Relaxed point defects in Er2MgSe4 (Fd-3m)

Each is one defect in a periodic cell, named by the atoms that it adds and removes. Nearby atoms may have rearranged, and its site needn't be the most stable one. Unless it was free, the lattice is the bulk crystal's, which may come from another functional.

One interstitial H atom (Er16HMg8Se32, charge +1), loosely relaxed in r2SCAN+rVV10:
57
Lattice="0 11.4846 0 -11.4846 0 0 0 0 11.4846" pbc="T T T"
Se -8.695 0.034 0.005
Se -8.567 5.617 0.012
Er -5.74 5.74 0.007
Se -11.41 2.828 0.075
Se -2.928 5.796 0.069
Se -5.702 8.555 0.07
Mg -4.321 1.432 1.427
Mg -10.091 7.157 1.405
Se -11.417 0.069 2.81
Se -5.667 5.82 2.819
Se -2.907 8.585 2.818
Er -8.633 11.281 2.757
Se -8.658 2.912 2.946
Se -2.878 2.944 2.942
Er -0.123 2.872 2.872
Se -0.042 5.673 2.936
Er -2.857 5.775 2.884
Se -8.548 8.57 2.932
Er -5.702 8.623 2.888
Se -5.843 11.444 2.901
H -8.595 1.862 4.065
Mg -1.433 10.075 4.317
Mg -7.073 4.47 4.432
Se -8.584 0.021 5.598
Er -5.736 0.02 5.723
Se -0.056 2.939 5.681
Se -2.824 5.714 5.701
Se -5.814 8.696 5.702
Se -2.934 0.082 5.783
Se -5.689 2.835 5.807
Er -2.872 2.901 5.772
Se -8.68 5.84 5.844
Er -0.012 5.762 5.759
Se -11.432 8.582 5.795
Er -8.626 8.639 5.766
Mg -10.086 1.439 7.183
Mg -4.32 7.199 7.189
Se -5.714 0.078 8.536
Er -2.895 0.006 8.604
Se -2.921 2.829 8.582
Se -8.563 2.944 8.631
Er -5.726 2.896 8.619
Se -11.435 5.811 8.576
Se -8.682 8.597 8.573
Er -0.021 8.628 8.614
Se -5.811 5.71 8.68
Er -8.626 5.781 8.656
Se -2.832 8.68 8.668
Se -0.076 11.444 8.662
Mg -7.138 10.041 10.034
Mg -1.432 4.323 10.065
Er -8.613 2.815 11.367
Se -5.823 2.918 11.441
Se -0.067 8.681 11.432
Se -2.845 11.433 11.424
Er -0.05 0.009 11.47
Er -2.885 8.611 11.478
